Relaxed surfaces of Pd18P23S13 (P1)

Miller indices refer to the conventional cell with roughly a = 8.1 Å, b = 12.9 Å, c = 9.9 Å, alpha = 94.5°, beta = 93.5°, gamma = 71.4°. A slab's termination, or an adsorbate's site, needn't be the most stable one. Unless it was free, the lattice is the bulk crystal's, which may come from another functional.

A (001) slab (23 P, 18 Pd and 13 S atoms), relaxed in RPBE with the first 30 atoms held:
54
Lattice="8.173 0 0 4.0379 12.2648 0 0 0 21.3552" pbc="T T F"
S 6.88 0.384 5.826
S 3.747 1.295 5.8
S 2.797 4.492 5.794
S 7.791 5.37 5.83
S 6.869 8.533 5.809
S 3.694 9.475 5.837
Pd 4.835 3.344 6.38
Pd 8.909 3.352 6.375
Pd 4.821 7.419 6.392
Pd 8.919 7.426 6.385
Pd 4.799 11.497 6.403
Pd 8.876 11.502 6.393
S 1.853 1.307 6.807
P 6.864 2.284 6.797
P 5.883 5.384 6.807
P 2.783 6.37 6.806
P 9.955 9.474 6.807
P 6.844 10.418 6.804
P 7.145 2.035 9.019
P 6.118 5.106 9.031
P 3.048 6.121 9.031
P 10.188 9.188 9.028
P 7.119 10.199 9.03
P 2.05 1.002 9.076
Pd 4.073 4.084 9.434
Pd 8.156 4.082 9.437
Pd 4.055 8.173 9.439
Pd 8.143 8.17 9.444
Pd 4.042 12.261 9.421
Pd 8.126 12.26 9.433
P 5.105 2.049 9.894
P 2.023 3.07 9.889
P 9.173 6.134 9.899
P 6.093 7.15 9.902
P 5.07 10.223 9.897
P 10.168 11.233 9.894
P 5.374 1.81 12.113
P 2.262 2.79 12.113
P 9.442 5.898 12.117
P 6.331 6.878 12.12
P 5.338 9.985 12.117
P 10.403 10.968 12.116
Pd 7.407 0.747 12.527
Pd 3.33 0.758 12.516
Pd 3.304 4.835 12.529
Pd 7.403 4.848 12.531
Pd 3.297 8.936 12.529
Pd 7.373 8.923 12.529
S 8.528 2.799 13.088
S 5.354 3.717 13.09
S 4.422 6.888 13.095
S 9.424 7.807 13.093
S 8.492 10.977 13.085
S 5.322 11.895 13.088

A (001) slab with H added as an adsorbate (1 H, 23 P, 18 Pd and 13 S atoms), relaxed in RPBE with the first 30 atoms held:
55
Lattice="8.173 0 0 4.0379 12.2648 0 0 0 21.3552" pbc="T T F"
S 8.52 2.808 5.81
S 5.345 3.724 5.807
S 4.415 6.897 5.804
S 9.414 7.814 5.805
S 8.484 10.987 5.812
S 5.313 11.902 5.81
Pd 3.319 0.766 6.381
Pd 7.398 0.756 6.37
Pd 3.296 4.845 6.369
Pd 7.393 4.855 6.367
Pd 3.288 8.944 6.368
Pd 7.365 8.933 6.369
P 5.363 1.817 6.786
P 2.254 2.8 6.788
P 9.432 5.905 6.783
P 6.324 6.888 6.782
P 5.328 9.992 6.783
P 10.396 10.978 6.783
P 5.1 2.049 9.011
P 2.024 3.078 9.018
P 9.168 6.134 9.008
P 6.094 7.155 9.006
P 5.066 10.222 9.009
P 10.168 11.239 9.012
Pd 4.073 4.084 9.421
Pd 8.156 4.082 9.418
Pd 4.055 8.173 9.416
Pd 8.143 8.17 9.411
Pd 4.042 12.261 9.434
Pd 8.126 12.26 9.423
P 2.031 1.008 9.832
P 7.144 2.033 9.882
P 6.12 5.104 9.866
P 3.049 6.118 9.878
P 10.19 9.194 9.867
P 7.132 10.209 9.886
S 1.919 1.335 11.967
P 6.919 2.276 12.112
P 5.915 5.368 12.081
P 2.835 6.354 12.105
P 10.007 9.497 12.083
P 6.945 10.478 12.116
Pd 8.934 3.338 12.445
Pd 4.884 11.521 12.428
Pd 4.88 7.422 12.48
Pd 8.98 7.435 12.514
Pd 4.947 3.335 12.697
Pd 9.004 11.525 12.654
S 7.847 5.367 13.042
S 3.787 9.499 13.011
S 7.043 0.358 13.076
S 2.838 4.459 13.104
S 6.926 8.551 13.07
S 4.156 1.292 13.839
H 5.183 1.302 14.736

A (001) slab with S added as an adsorbate (23 P, 18 Pd and 14 S atoms), relaxed in RPBE with the first 30 atoms held:
55
Lattice="8.173 0 0 4.0379 12.2648 0 0 0 21.3552" pbc="T T F"
S 8.52 2.808 5.81
S 5.345 3.724 5.807
S 4.415 6.897 5.804
S 9.414 7.814 5.805
S 8.484 10.987 5.812
S 5.313 11.902 5.81
Pd 3.319 0.766 6.381
Pd 7.398 0.756 6.37
Pd 3.296 4.845 6.369
Pd 7.393 4.855 6.367
Pd 3.288 8.944 6.368
Pd 7.365 8.933 6.369
P 5.363 1.817 6.786
P 2.254 2.8 6.788
P 9.432 5.905 6.783
P 6.324 6.888 6.782
P 5.328 9.992 6.783
P 10.396 10.978 6.783
P 5.1 2.049 9.011
P 2.024 3.078 9.018
P 9.168 6.134 9.008
P 6.094 7.155 9.006
P 5.066 10.222 9.009
P 10.168 11.239 9.012
Pd 4.073 4.084 9.421
Pd 8.156 4.082 9.418
Pd 4.055 8.173 9.416
Pd 8.143 8.17 9.411
Pd 4.042 12.261 9.434
Pd 8.126 12.26 9.423
P 2.032 1.01 9.829
P 7.141 2.034 9.882
P 6.12 5.106 9.867
P 3.048 6.119 9.878
P 10.191 9.191 9.87
P 7.127 10.206 9.888
S 1.856 1.323 11.965
P 6.895 2.272 12.11
P 5.919 5.382 12.083
P 2.832 6.353 12.104
P 10.011 9.477 12.088
P 6.922 10.461 12.114
Pd 8.917 3.338 12.448
Pd 4.855 11.508 12.438
Pd 4.879 7.424 12.484
Pd 8.978 7.425 12.51
Pd 8.985 11.502 12.647
Pd 4.931 3.349 12.689
S 7.839 5.366 13.047
S 3.777 9.488 13.028
S 7.01 0.363 13.089
S 2.817 4.467 13.105
S 6.918 8.544 13.074
S 4.107 1.291 13.656
S 4.317 1.315 15.605

A (001) slab with S added as an adsorbate (23 P, 18 Pd and 14 S atoms), relaxed in RPBE with the first 30 atoms held:
55
Lattice="8.173 0 0 4.0379 12.2648 0 0 0 21.3552" pbc="T T F"
S 8.52 2.808 5.81
S 5.345 3.724 5.807
S 4.415 6.897 5.804
S 9.414 7.814 5.805
S 8.484 10.987 5.812
S 5.313 11.902 5.81
Pd 3.319 0.766 6.381
Pd 7.398 0.756 6.37
Pd 3.296 4.845 6.369
Pd 7.393 4.855 6.367
Pd 3.288 8.944 6.368
Pd 7.365 8.933 6.369
P 5.363 1.817 6.786
P 2.254 2.8 6.788
P 9.432 5.905 6.783
P 6.324 6.888 6.782
P 5.328 9.992 6.783
P 10.396 10.978 6.783
P 5.1 2.049 9.011
P 2.024 3.078 9.018
P 9.168 6.134 9.008
P 6.094 7.155 9.006
P 5.066 10.222 9.009
P 10.168 11.239 9.012
Pd 4.073 4.084 9.421
Pd 8.156 4.082 9.418
Pd 4.055 8.173 9.416
Pd 8.143 8.17 9.411
Pd 4.042 12.261 9.434
Pd 8.126 12.26 9.423
P 2.029 1.01 9.824
P 7.149 2.029 9.86
P 6.121 5.105 9.886
P 3.047 6.122 9.878
P 10.191 9.195 9.871
P 7.13 10.212 9.897
S 1.923 1.351 11.954
P 6.915 2.272 12.077
P 5.917 5.391 12.112
P 2.821 6.378 12.102
P 10.005 9.52 12.086
P 6.935 10.504 12.128
Pd 8.921 3.36 12.438
Pd 4.867 11.538 12.421
Pd 4.874 7.438 12.493
Pd 8.973 7.458 12.516
Pd 4.915 3.355 12.714
Pd 8.997 11.571 12.654
S 3.778 9.515 13.014
S 7.026 0.384 13.084
S 2.798 4.49 13.094
S 7.844 5.385 13.058
S 6.917 8.577 13.08
S 4.035 1.317 13.86
S 5.293 2.358 15.064
